Relaxed surfaces of ClV7NaSc7O32 (Fmm2)

Miller indices refer to the conventional cell with roughly a = 13.8 Å, b = 13.8 Å, c = 12.1 Å. A slab's termination, or an adsorbate's site, needn't be the most stable one. Unless it was free, the lattice is the bulk crystal's, which may come from another functional.

A (010) slab (2 Cl, 2 Na, 64 O, 14 Sc and 14 V atoms), relaxed in r2SCAN with the first 40 atoms held:
96
Lattice="9.142 0 0 1.0969 9.0759 0 0 0 27.8935" pbc="T T F"
O 5.233 0.958 12.226
V 3.557 1.071 12.226
O 0.319 1.389 12.226
Na 7.117 2.285 12.226
Sc 1.643 3.457 12.226
O 8.66 3.996 12.226
O 3.429 4.489 12.226
V 5.147 4.507 12.226
V 8.748 5.673 12.226
O 1.303 5.84 12.226
O 5.371 6.21 12.226
Sc 3.211 6.691 12.226
Sc 6.61 7.86 12.226
O 4.285 8.483 12.226
O 8.822 8.926 12.226
Cl 1.105 9.067 12.226
O 1.689 8.408 13.377
O 2.861 1.946 13.532
O 7.964 6.47 13.532
O 5.789 3.783 13.588
O 1.295 3.733 14.34
O 3.323 6.564 14.306
O 6.377 8.238 14.34
O 7.413 1.95 14.45
Sc 6.128 3.4 15.553
V 4.099 5.69 15.588
O 0.811 6.217 15.649
O 3.969 9.017 15.649
O 0.695 1.195 15.653
V 8.121 1.152 15.719
O 4.834 1.679 15.659
Sc 2.566 2.262 15.654
O 3.849 3.991 15.655
V 0.555 4.531 15.654
O 7.992 4.479 15.659
O 5.815 5.733 15.655
Sc 7.686 6.8 15.654
O 8.969 8.529 15.653
V 5.674 9.069 15.654
Sc 2.105 7.938 15.754
O 7.309 2.068 7.475
O 1.32 3.628 7.599
O 3.252 6.644 7.576
O 6.479 8.201 7.599
O 0.732 1.128 8.629
V 8.121 1.152 8.614
O 9.031 8.485 8.629
O 4.766 1.727 8.7
O 3.804 4.046 8.707
O 7.952 4.551 8.7
V 4.055 5.739 8.747
O 5.766 5.785 8.707
V 0.547 4.515 8.768
O 0.799 6.218 8.754
Sc 2.12 7.922 8.792
O 3.97 9.029 8.754
V 5.691 9.075 8.768
Sc 2.517 2.322 8.919
Sc 6.209 3.309 8.895
Sc 7.631 6.856 8.919
O 7.453 1.906 9.966
O 1.252 3.718 10.144
O 3.313 6.575 10.109
O 6.397 8.279 10.144
O 2.842 1.964 10.938
O 5.789 3.783 10.864
O 7.948 6.49 10.938
O 1.689 8.408 11.071
O 3.378 6.502 16.845
O 1.271 3.665 16.946
O 6.448 8.254 16.946
O 7.304 2.074 16.963
O 1.727 8.365 17.715
O 2.921 1.857 17.781
O 8.045 6.399 17.781
O 5.707 3.875 18.003
Sc 7.195 2.196 18.94
O 3.615 4.493 18.925
O 5.344 6.026 18.925
Sc 1.63 3.212 18.962
Sc 6.855 7.843 18.962
O 7.362 0.047 19.127
V 9.134 0.009 19.121
O 9.309 1.773 19.127
Cl 5.048 4.618 19.085
Na 3.04 6.884 19.138
V 3.676 1.192 19.221
V 8.615 5.569 19.221
O 5.309 1.607 19.346
O 8.007 3.998 19.346
O 1.157 5.257 19.354
O 4.881 8.558 19.354
O 2.722 2.064 20.308
O 5.469 4.144 20.35
O 7.864 6.621 20.308
O 1.737 8.354 20.395

A (110) slab (3 Cl, 3 Na, 96 O, 21 Sc and 21 V atoms), relaxed in r2SCAN with the first 56 atoms held:
144
Lattice="9.6853 0 0 0 12.1283 0 0 0 29.3601" pbc="T T F"
Sc 7.33 4.544 12.188
Sc 2.344 7.561 12.187
V 7.305 7.603 12.212
V 2.382 10.57 12.225
Sc 2.488 1.497 12.331
V 7.212 1.539 12.305
V 2.45 4.506 12.293
Sc 7.188 10.608 12.33
O 6.407 8.67 13.109
O 3.215 9.374 13.059
O 8.187 0.433 13.187
O 6.305 2.708 13.211
O 1.484 5.623 13.174
O 8.185 6.497 13.189
O 1.499 11.687 13.189
O 3.425 3.506 13.27
O 0.902 7.999 13.734
O 8.753 10.179 13.749
O 5.796 11.12 13.718
O 3.916 1.085 13.762
O 0.937 1.935 13.769
O 8.746 4.114 13.756
O 5.647 5.172 13.867
O 4.013 6.892 13.859
Sc 4.832 2.877 14.68
V 9.675 3.022 14.68
Cl 4.832 6.052 14.68
Sc 9.675 6.055 14.68
Na 4.832 9.118 14.68
V 9.675 9.086 14.68
V 4.832 12.087 14.68
Sc 9.675 12.119 14.68
O 4.017 5.172 15.493
O 5.652 6.892 15.501
O 5.748 1.085 15.598
O 8.727 1.935 15.591
O 0.919 4.114 15.604
O 8.762 7.999 15.626
O 0.911 10.179 15.611
O 3.868 11.12 15.642
O 3.36 2.708 16.149
O 6.239 3.506 16.09
O 1.477 0.433 16.173
O 8.181 5.623 16.186
O 1.479 6.497 16.171
O 8.166 11.687 16.171
O 3.258 8.67 16.251
O 6.45 9.374 16.301
Sc 7.176 1.497 17.029
Sc 2.477 10.608 17.03
V 2.452 1.539 17.055
V 7.215 4.506 17.067
V 2.359 7.603 17.148
V 7.282 10.57 17.135
Sc 2.335 4.544 17.172
Sc 7.32 7.561 17.173
O 0.989 11.707 6.901
O 8.393 12.056 7.466
Cl 0.176 0.048 7.945
V 7.197 10.663 7.889
Sc 2.608 3.782 8.016
O 9.017 5.71 7.975
Sc 7.511 7.09 8.124
O 8.106 9.24 8.12
O 0.33 1.442 8.219
O 3.052 1.984 8.225
O 1.079 8.474 8.248
O 6.205 5.786 8.343
O 3.226 6.724 8.272
O 3.258 0.676 8.631
O 5.668 10.852 8.613
O 3.426 9.515 8.802
O 5.828 1.836 9.032
O 4.172 4.302 8.957
V 2.457 7.958 9.044
O 1.288 4.594 9.13
O 5.928 8.127 9.171
O 0.287 11.405 9.163
V 9.684 5.77 9.54
Sc 4.965 6.075 9.767
O 8.577 7.263 9.807
Sc 9.474 9.005 9.83
V 4.828 9.189 9.823
Sc 4.748 0.176 9.931
V 4.986 3.005 9.854
Na 0.003 2.865 9.967
O 1.328 7.118 10.362
O 3.786 7.954 10.65
O 8.807 4.909 10.68
O 5.941 4.06 10.781
O 4.07 2.022 10.914
O 5.385 10.21 11.031
O 1.382 9.578 11.224
O 6.448 0.359 11.299
O 3.201 11.789 11.313
O 8.163 2.576 11.448
O 3.393 5.569 11.386
O 6.314 6.475 11.416
O 8.125 9.06 11.394
O 1.654 3.211 11.473
O 1.502 2.576 17.913
O 8.011 3.211 17.887
O 3.351 6.475 17.944
O 6.271 5.569 17.974
O 1.54 9.06 17.966
O 6.463 11.789 18.047
O 3.216 0.359 18.061
O 8.282 9.578 18.136
O 4.279 10.21 18.329
O 5.594 2.022 18.447
O 3.723 4.06 18.579
O 0.858 4.909 18.68
O 5.878 7.954 18.71
O 8.336 7.118 18.998
Sc 4.917 0.176 19.429
Na 9.661 2.865 19.393
V 4.678 3.005 19.506
Sc 0.19 9.005 19.53
V 4.837 9.189 19.538
Sc 4.7 6.075 19.593
O 1.088 7.263 19.553
V 9.666 5.77 19.82
O 8.377 4.594 20.23
O 3.736 8.127 20.189
O 9.378 11.405 20.197
O 3.837 1.836 20.328
V 7.207 7.958 20.316
O 5.493 4.302 20.403
O 6.239 9.515 20.559
O 6.406 0.676 20.729
O 3.997 10.852 20.747
O 3.459 5.786 21.017
O 9.335 1.442 21.141
O 6.612 1.984 21.135
O 6.439 6.724 21.088
O 8.586 8.474 21.112
Sc 2.154 7.09 21.236
O 1.559 9.24 21.24
Sc 7.057 3.782 21.344
Cl 9.489 0.048 21.415
O 0.647 5.71 21.385
V 2.467 10.663 21.471
O 1.272 12.056 21.894
O 8.676 11.707 22.459

A (100) slab (2 Cl, 2 Na, 64 O, 14 Sc and 14 V atoms), relaxed in r2SCAN with the first 40 atoms held:
96
Lattice="9.153 0 0 1.1175 9.0845 0 0 0 27.9035" pbc="T T F"
V 9.125 0.031 12.299
V 3.538 1.075 12.299
O 5.196 1.117 12.299
O 0.352 1.658 12.299
Na 7.158 2.255 12.299
Sc 1.485 3.343 12.299
O 8.528 4.064 12.299
O 3.681 4.448 12.299
Cl 5.127 4.551 12.299
O 1.354 5.678 12.299
V 8.772 5.704 12.299
O 5.406 5.974 12.299
Sc 3.024 6.929 12.299
Sc 6.771 8.019 12.299
O 4.469 8.434 12.299
O 8.582 8.938 12.299
O 5.683 3.922 13.459
O 2.856 1.947 13.612
O 7.989 6.488 13.612
O 1.836 8.272 13.596
O 3.44 6.459 14.291
O 1.28 3.735 14.41
O 6.407 8.27 14.41
O 7.328 2.063 14.589
Sc 2.109 7.963 15.618
V 4.57 0.007 15.72
O 0.686 1.196 15.709
O 4.834 1.693 15.744
Sc 2.561 2.278 15.72
O 3.864 4.007 15.73
O 8 4.493 15.744
V 9.705 4.55 15.72
V 4.103 5.709 15.672
O 5.821 5.738 15.73
O 0.816 6.235 15.695
Sc 7.696 6.821 15.72
O 8.999 8.55 15.709
O 3.983 9.036 15.695
V 8.121 1.167 15.768
Sc 6.127 3.421 15.822
O 7.285 2.112 7.518
O 1.371 3.673 7.673
O 3.286 6.633 7.723
O 6.457 8.172 7.673
O 0.669 1.202 8.734
V 8.083 1.209 8.702
O 4.785 1.705 8.747
O 7.994 4.543 8.747
O 8.996 8.567 8.734
Sc 6.194 3.345 8.822
O 3.885 3.997 8.787
V 0.57 4.55 8.834
O 5.829 5.716 8.787
O 0.784 6.268 8.829
O 3.954 9.072 8.829
V 5.684 9.075 8.834
V 4.1 5.713 8.857
Sc 2.51 2.329 8.997
Sc 7.653 6.878 8.997
Sc 2.117 7.954 8.971
O 7.348 2.041 9.996
O 1.257 3.749 10.214
O 6.396 8.295 10.214
O 3.452 6.445 10.278
O 2.84 1.972 11.005
O 7.967 6.506 11.005
O 1.833 8.275 10.998
O 5.683 3.923 11.138
O 3.3 6.617 16.847
O 1.284 3.715 17.02
O 6.427 8.263 17.02
O 7.447 1.929 17.135
O 2.882 1.898 17.813
O 5.85 3.734 17.836
O 8.034 6.456 17.813
O 1.583 8.559 18.135
Sc 1.675 3.446 19.044
Sc 6.646 7.843 19.044
Sc 6.991 2.444 19.072
V 3.602 1.188 19.234
O 3.434 4.413 19.186
V 5.118 4.561 19.195
V 8.652 5.655 19.234
O 5.471 6.215 19.186
Na 3.106 6.837 19.164
O 7.61 0.028 19.304
Cl 9.077 0.086 19.322
O 5.367 1.138 19.288
O 9.314 1.535 19.304
O 8.486 3.896 19.288
O 1.176 5.634 19.342
O 4.535 8.605 19.342
O 2.702 2.073 20.349
O 7.883 6.656 20.349
O 5.899 3.679 20.381
O 1.575 8.567 20.485

A (120) slab (4 Cl, 4 Na, 128 O, 28 Sc and 28 V atoms), relaxed in r2SCAN with the first 100 atoms held:
192
Lattice="12.1283 0 0 6.0642 15.3039 0 0 0 29.5815" pbc="T T F"
Sc 2.877 0.026 11.732
Cl 6.052 0.026 11.732
Na 9.118 0.026 11.732
V 12.087 0.026 11.732
Sc 10.608 7.723 11.822
V 13.667 7.708 11.791
O 1.935 4.009 12.101
O 7.999 4.053 12.079
O 5.623 11.696 12.092
O 11.687 11.677 12.101
O 6.497 6.505 12.321
O 12.562 6.504 12.319
O 7.149 14.171 12.313
O 12.956 14.293 12.252
O 9.57 13.549 12.625
O 4.114 5.794 12.682
O 10.179 5.789 12.673
O 5.172 0.542 12.762
O 8.67 8.217 12.808
O 15.438 13.283 12.758
O 11.12 0.636 12.95
O 14.836 8.282 12.937
V 10.57 12.315 13.243
Sc 7.561 12.363 13.219
V 3.022 4.62 13.265
Sc 6.055 4.62 13.265
V 9.086 4.62 13.265
Sc 12.119 4.62 13.265
Sc 13.625 12.181 13.31
V 16.634 12.229 13.286
O 2.708 0.958 13.592
O 11.12 8.604 13.579
O 8.67 1.023 13.721
O 4.114 3.446 13.847
O 5.172 8.698 13.767
O 9.374 11.261 13.771
O 10.179 3.451 13.856
O 15.634 10.995 13.905
O 6.497 2.735 14.208
O 12.562 2.736 14.21
O 13.213 10.373 14.216
O 6.892 10.251 14.277
O 14.063 5.231 14.428
O 11.687 12.848 14.437
O 5.623 12.867 14.428
O 7.999 5.187 14.45
V 1.539 1.533 14.738
Sc 10.608 1.517 14.707
Cl 6.052 9.214 14.797
Na 9.118 9.214 14.797
V 12.087 9.214 14.797
Sc 15.006 9.214 14.797
Sc 4.544 1.607 14.887
V 7.603 1.591 14.855
O 7.999 13.241 15.143
O 5.623 5.561 15.166
O 11.687 5.58 15.157
O 14.063 13.197 15.165
O 6.892 8.177 15.317
O 0.433 0.388 15.386
O 6.497 0.387 15.384
O 13.213 8.054 15.378
O 3.506 7.433 15.689
O 10.179 14.977 15.738
O 16.243 14.981 15.747
O 9.374 7.167 15.823
O 5.172 9.73 15.826
O 2.606 2.101 15.873
O 8.772 2.166 16.002
O 11.12 9.824 16.014
V 4.506 6.198 16.308
Sc 13.625 6.247 16.284
Sc 6.055 13.808 16.329
V 9.086 13.808 16.329
Sc 12.119 13.808 16.329
V 15.151 13.808 16.329
Sc 7.561 6.065 16.375
V 10.57 6.113 16.351
O 5.055 2.487 16.644
O 14.836 10.146 16.656
O 11.236 2.582 16.832
O 3.31 5.145 16.836
O 8.67 10.21 16.785
O 10.179 12.639 16.921
O 16.243 12.634 16.912
O 9.57 4.878 16.969
O 12.956 4.134 17.342
O 7.149 4.257 17.281
O 6.497 11.923 17.272
O 12.562 11.924 17.274
O 5.623 6.731 17.502
O 11.687 6.75 17.493
O 7.999 14.374 17.515
O 14.063 14.418 17.493
Sc 10.608 10.704 17.772
V 13.667 10.72 17.803
Na 3.054 3.097 17.862
V 6.023 3.097 17.862
Sc 8.941 3.097 17.862
Cl 12.116 3.097 17.862
O 5.106 5.448 7.397
O 10.446 7.313 7.496
O 12.796 7.162 7.816
O 7.354 7.036 7.863
Cl 11.586 7.688 8.346
O 11.615 9.117 8.448
V 6.133 6.021 8.501
Na 3.076 6.065 8.576
Sc 8.955 6.207 8.758
O 10.23 4.669 8.938
O 12.041 2.613 9.032
O 5.671 2.563 9.103
O 7.778 10.377 9.122
O 13.907 10.433 9.094
O 7.379 4.854 9.164
O 3.088 3.924 9.503
O 10.402 11.675 9.559
O 16.498 11.684 9.557
O 11.312 7.069 9.654
V 10.724 3.327 9.83
O 5.161 6.719 9.757
O 9.269 2.431 10.128
V 4.44 3.033 10.132
V 9.082 10.772 10.149
V 15.179 10.782 10.149
Sc 7.336 3.197 10.276
Sc 12.135 10.653 10.314
Sc 1.424 2.97 10.384
Sc 6.07 10.7 10.354
O 8.769 7.011 10.56
O 14.686 7.104 10.609
O 17.172 14.756 10.591
O 4.049 9.463 10.706
O 11.288 14.828 10.674
O 3.579 1.707 10.767
O 10.031 9.48 10.798
O 1.212 1.09 11.061
O 6.474 8.837 11.162
O 12.543 8.891 11.243
O 6.94 1.07 11.257
O 5.49 3.737 11.343
O 11.655 3.758 11.257
O 14.121 11.408 11.399
O 8.044 11.498 11.355
Sc 4.552 7.571 11.457
V 7.598 7.645 11.689
Sc 4.52 10.724 17.825
V 7.65 10.816 17.961
O 8.024 7.252 18.107
O 14.098 7.099 18.189
O 17.653 14.619 18.227
O 11.579 14.619 18.253
O 0.817 2.048 18.368
O 7.162 1.919 18.468
O 12.562 9.611 18.487
O 6.35 9.722 18.53
O 9.849 1.459 18.779
O 4.088 8.887 18.841
O 10.254 8.923 18.846
O 11.271 3.661 18.89
O 14.83 11.285 18.868
O 3.317 1.102 19.041
O 5.034 3.768 19.027
O 8.831 11.376 18.993
Sc 6.141 7.754 19.22
Sc 7.352 0.019 19.255
Sc 12.159 7.655 19.28
Sc 7.573 15.253 19.321
V 10.595 0.086 19.443
V 15.14 7.688 19.435
V 9.052 7.813 19.39
V 10.467 15.179 19.529
O 8.751 4.013 19.783
O 2.435 3.932 19.964
O 15.236 14.612 20.031
O 4.257 6.589 20.08
O 10.228 6.691 20.074
O 9.194 14.198 20.113
O 7.02 6.169 20.271
O 12.591 5.924 20.367
O 7.946 8.552 20.353
O 5.714 0.307 20.539
O 11.948 0.383 20.472
O 13.986 8.262 20.462
Sc 4.272 4.677 20.789
Sc 10.536 4.816 20.837
V 7.615 4.765 20.965
V 13.526 4.663 21.114
O 6.16 4.05 21.529
O 12.135 3.811 21.685
O 2.693 5.124 22.12
O 8.902 5.071 22.052

A (100) slab (4 Cl, 4 Na, 128 O, 28 Sc and 28 V atoms), relaxed in r2SCAN with the first 80 atoms held:
192
Lattice="12.1283 0 0 0 13.7117 0 0 0 27.9035" pbc="T T F"
V 0.041 0 12.299
Na 3.011 0 12.299
Cl 6.076 0 12.299
Sc 9.251 0 12.299
O 6.957 1.152 12.299
O 1.009 1.362 12.299
O 9.421 2.08 12.299
O 3.458 2.224 12.299
Sc 1.52 3.327 12.299
V 10.589 3.362 12.299
V 4.525 3.493 12.299
Sc 7.584 3.529 12.299
O 9.522 4.632 12.299
O 3.356 4.776 12.299
O 7.073 5.494 12.299
O 0.893 5.704 12.299
Cl 0.012 6.856 12.299
Sc 3.187 6.856 12.299
V 6.106 6.856 12.299
Na 9.075 6.856 12.299
O 0.893 8.007 12.299
O 7.073 8.218 12.299
O 3.356 8.936 12.299
O 9.522 9.08 12.299
V 4.525 10.218 12.299
Sc 7.584 10.183 12.299
V 10.589 10.349 12.299
Sc 1.52 10.384 12.299
O 3.458 11.487 12.299
O 9.421 11.632 12.299
O 1.009 12.35 12.299
O 6.957 12.56 12.299
O 5.237 0 13.459
O 11.301 6.856 13.459
O 11.044 0 13.596
O 5.631 3.427 13.612
O 11.695 3.429 13.612
O 4.979 6.856 13.596
O 5.631 10.285 13.612
O 11.695 10.283 13.612
O 8.623 0 14.291
O 2.559 6.856 14.291
O 1.95 3.433 14.41
O 8.014 3.423 14.41
O 1.95 10.279 14.41
O 8.014 10.289 14.41
O 2.754 0 14.589
O 8.818 6.856 14.589
Sc 10.631 0 15.618
Sc 4.567 6.856 15.618
V 7.622 0 15.672
O 0.442 1.306 15.709
O 6.506 1.306 15.73
O 4.129 2.114 15.744
O 10.194 2.114 15.695
Sc 0.01 3.428 15.72
V 3.042 3.428 15.72
Sc 6.074 3.428 15.72
V 9.106 3.428 15.72
O 4.129 4.742 15.695
O 10.194 4.742 15.744
O 0.442 5.549 15.73
O 6.506 5.549 15.709
V 1.558 6.856 15.672
O 0.442 8.162 15.73
O 6.506 8.162 15.709
O 4.129 8.97 15.695
O 10.194 8.97 15.744
Sc 0.01 10.284 15.72
V 3.042 10.284 15.72
Sc 6.074 10.284 15.72
V 9.106 10.284 15.72
O 4.129 11.598 15.744
O 10.194 11.598 15.695
O 0.442 12.405 15.709
O 6.506 12.405 15.73
V 1.558 0 15.768
Sc 4.567 0 15.822
V 7.622 6.856 15.768
Sc 10.631 6.856 15.822
O 2.618 0.372 7.409
O 8.682 6.484 7.409
O 8.011 2.83 7.69
O 1.947 4.026 7.69
O 2.631 7.251 7.703
O 8.024 9.756 7.699
O 1.96 10.811 7.699
O 8.695 13.316 7.703
O 0.515 1.87 8.444
O 6.58 4.986 8.444
V 1.397 0.452 8.578
O 4.289 2.553 8.607
O 10.353 4.303 8.607
V 7.462 6.404 8.578
Sc 4.162 0.45 8.728
O 6.258 0.895 8.717
O 0.194 5.961 8.717
Sc 10.227 6.405 8.728
O 6.288 7.738 8.703
O 0.575 8.688 8.733
O 4.292 9.389 8.744
O 10.356 11.178 8.744
O 6.639 11.879 8.733
O 0.224 12.829 8.703
V 1.41 7.249 8.835
V 7.475 13.318 8.835
V 9.171 3.001 8.855
V 3.106 3.855 8.855
O 10.098 8.435 8.906
V 9.196 9.845 8.866
V 3.132 10.722 8.866
O 4.034 12.132 8.906
O 10.088 1.619 8.962
Sc 6.321 3.041 9.002
Sc 0.257 3.814 9.002
O 4.024 5.237 8.962
Sc 4.25 7.262 9.045
Sc 6.349 9.875 9.04
Sc 0.285 10.692 9.04
Sc 10.314 13.306 9.045
O 2.477 0.534 9.9
O 8.541 6.322 9.9
O 8.082 3.168 10.22
O 2.018 3.688 10.22
O 2.441 7.178 10.249
O 8.117 9.974 10.23
O 2.053 10.594 10.23
O 8.505 13.389 10.249
O 5.659 3.395 10.997
O 11.723 3.461 10.997
O 4.942 6.914 11.027
O 5.689 10.245 11.016
O 11.753 10.322 11.016
O 11.006 13.653 11.027
O 11.306 6.865 11.138
O 5.242 13.702 11.138
O 8.835 0.016 16.848
O 2.771 6.84 16.848
O 1.914 3.419 17.012
O 7.978 3.436 17.012
O 1.922 10.288 17.003
O 7.986 10.28 17.003
O 8.652 6.883 17.133
O 2.588 13.684 17.133
O 5.515 3.344 17.821
O 11.579 3.512 17.821
O 11.087 7.114 17.819
O 5.592 10.197 17.834
O 11.656 10.37 17.834
O 5.023 13.454 17.819
O 11.477 0.162 18.147
O 5.413 6.693 18.147
Sc 7.339 3.184 19.01
Sc 1.275 3.672 19.01
Sc 1.359 10.288 19.015
Sc 7.423 10.28 19.015
Sc 9.385 7.127 19.056
O 1.219 8.309 19.143
O 7.284 12.258 19.143
Sc 3.321 13.44 19.056
Na 9.158 0.214 19.172
O 7.01 1.23 19.222
O 1.097 1.367 19.217
O 7.161 5.489 19.217
O 0.946 5.626 19.222
Na 3.093 6.642 19.172
V 0.067 7.075 19.178
V 6.131 13.493 19.178
Cl 0.166 0.25 19.329
O 3.678 1.711 19.347
V 4.497 3.191 19.253
V 10.561 3.665 19.253
O 9.742 5.145 19.347
Cl 6.23 6.606 19.329
O 9.264 9.212 19.319
V 4.576 10.169 19.272
V 10.64 10.399 19.272
O 3.199 11.355 19.319
O 9.298 2.524 19.402
O 3.234 4.332 19.402
O 7.14 7.774 19.4
O 3.782 8.765 19.382
O 9.847 11.803 19.382
O 1.075 12.794 19.4
O 5.744 3.375 20.365
O 11.808 3.481 20.365
O 11.045 7.297 20.362
O 5.866 10.196 20.367
O 11.93 10.372 20.367
O 4.98 13.27 20.362
O 11.498 0.336 20.494
O 5.434 6.52 20.494

A (010) slab (4 Cl, 4 Na, 128 O, 28 Sc and 28 V atoms), relaxed in r2SCAN with the first 80 atoms held:
192
Lattice="12.1283 0 0 0 13.6824 0 0 0 27.8935" pbc="T T F"
Na 3.054 0 12.226
V 6.023 0 12.226
Sc 8.941 0 12.226
Cl 12.116 0 12.226
O 0.827 1.16 12.226
O 7.149 1.297 12.226
O 9.57 1.992 12.226
O 3.31 2.29 12.226
Sc 7.561 3.319 12.226
V 10.57 3.373 12.226
Sc 1.497 3.522 12.226
V 4.506 3.468 12.226
O 9.374 4.552 12.226
O 3.506 4.849 12.226
O 1.085 5.544 12.226
O 6.892 5.681 12.226
Sc 2.877 6.841 12.226
Cl 6.052 6.841 12.226
Na 9.118 6.841 12.226
V 12.087 6.841 12.226
O 6.892 8.001 12.226
O 1.085 8.138 12.226
O 3.506 8.833 12.226
O 9.374 9.131 12.226
Sc 1.497 10.16 12.226
V 4.506 10.214 12.226
V 10.57 10.31 12.226
Sc 7.561 10.364 12.226
O 3.31 11.393 12.226
O 9.57 11.69 12.226
O 7.149 12.385 12.226
O 0.827 12.523 12.226
O 11.236 0 13.377
O 5.172 6.841 13.377
O 5.623 3.41 13.532
O 11.687 3.431 13.532
O 5.623 10.272 13.532
O 11.687 10.251 13.532
O 5.055 0 13.588
O 11.12 6.841 13.588
O 8.772 0 14.306
O 1.935 3.445 14.34
O 7.999 3.396 14.34
O 2.708 6.841 14.306
O 1.935 10.237 14.34
O 7.999 10.286 14.34
O 2.606 0 14.45
O 8.67 6.841 14.45
Sc 4.544 0 15.553
V 7.603 0 15.588
O 10.179 2.11 15.649
O 4.114 4.731 15.649
V 1.539 6.841 15.588
Sc 10.608 6.841 15.553
O 4.114 8.951 15.649
O 10.179 11.572 15.649
V 1.539 0 15.719
O 0.433 1.313 15.653
O 6.497 1.313 15.655
O 4.114 2.11 15.659
V 3.022 3.421 15.654
Sc 6.055 3.421 15.654
V 9.086 3.421 15.654
Sc 12.119 3.421 15.654
O 10.179 4.731 15.659
O 0.433 5.528 15.655
O 6.497 5.528 15.653
V 7.603 6.841 15.719
O 0.433 8.154 15.655
O 6.497 8.154 15.653
O 10.179 8.951 15.659
V 3.022 10.262 15.654
Sc 6.055 10.262 15.654
V 9.086 10.262 15.654
Sc 12.119 10.262 15.654
O 4.114 11.572 15.659
O 0.433 12.369 15.653
O 6.497 12.369 15.655
Sc 10.608 0 15.754
Sc 4.544 6.841 15.754
O 2.703 0.341 7.463
O 8.768 6.501 7.463
O 2.641 7.213 7.548
O 8.705 13.311 7.548
O 8.081 2.845 7.622
O 2.017 3.996 7.622
O 7.981 9.759 7.622
O 1.917 10.764 7.622
O 0.562 1.861 8.357
O 6.626 4.98 8.357
V 1.438 0.432 8.549
V 7.503 6.409 8.549
O 6.328 0.925 8.634
O 4.308 2.517 8.628
O 10.372 4.324 8.628
O 0.264 5.916 8.634
O 6.284 7.74 8.626
O 0.568 8.625 8.641
O 4.273 9.345 8.637
O 10.337 11.179 8.637
O 6.632 11.898 8.641
O 0.22 12.783 8.626
V 1.438 7.212 8.72
V 7.502 13.312 8.72
V 9.211 3.003 8.809
V 3.146 3.838 8.809
Sc 4.26 7.237 8.798
O 10.066 8.48 8.845
V 9.154 9.866 8.791
V 3.09 10.657 8.791
O 4.002 12.044 8.845
Sc 10.324 13.287 8.798
Sc 4.229 0.407 8.939
O 10.152 1.621 8.923
Sc 6.347 3.061 8.933
Sc 0.283 3.78 8.933
O 4.088 5.22 8.923
Sc 10.293 6.435 8.939
Sc 6.314 9.878 8.948
Sc 0.25 10.645 8.948
O 2.393 0.504 9.95
O 8.457 6.337 9.95
O 2.564 7.176 10.088
O 8.628 13.348 10.088
O 8.097 3.138 10.156
O 2.033 3.703 10.156
O 8.068 10 10.158
O 2.004 10.523 10.158
O 5.024 0.059 10.887
O 5.674 3.391 10.944
O 11.738 3.451 10.944
O 11.089 6.782 10.887
O 5.663 10.23 10.94
O 11.727 10.293 10.94
O 11.231 0.006 11.075
O 5.167 6.836 11.075
O 8.689 0 16.845
O 2.624 6.841 16.845
O 1.899 3.382 16.946
O 7.963 3.459 16.946
O 7.964 10.223 16.947
O 1.9 10.3 16.947
O 2.771 0 16.963
O 8.835 6.841 16.963
O 11.178 0.001 17.715
O 5.114 6.841 17.715
O 5.516 3.422 17.781
O 11.58 3.419 17.781
O 5.517 10.257 17.78
O 11.581 10.267 17.78
O 5.178 -0.001 18.002
O 11.243 6.842 18.002
Sc 2.934 -0.001 18.94
O 7.027 1.154 18.927
O 0.963 5.687 18.927
Sc 8.999 6.842 18.94
O 0.965 7.998 18.921
O 7.029 12.526 18.921
Sc 1.321 3.351 18.961
Sc 7.385 3.49 18.961
Sc 7.388 10.191 18.962
Sc 1.324 10.333 18.962
V 0.012 0.002 19.121
Na 9.2 0.002 19.138
O 1.216 1.302 19.127
O 7.281 5.539 19.127
Cl 0.107 6.844 19.084
Na 3.136 6.839 19.138
V 6.076 6.84 19.121
O 7.279 8.141 19.129
O 1.215 12.382 19.129
Cl 6.171 13.68 19.084
V 4.517 3.299 19.222
V 10.581 3.542 19.222
V 10.582 10.143 19.22
V 4.518 10.381 19.22
O 3.747 1.801 19.347
O 9.811 5.041 19.347
O 9.806 8.647 19.341
O 3.742 11.877 19.341
O 9.229 2.49 19.354
O 3.165 4.351 19.354
O 3.168 9.327 19.354
O 9.232 11.197 19.354
O 5.802 3.436 20.309
O 11.866 3.406 20.309
O 11.601 6.847 20.349
O 5.804 10.248 20.308
O 11.868 10.275 20.308
O 5.537 13.676 20.349
O 11.164 0.003 20.395
O 5.099 6.838 20.395
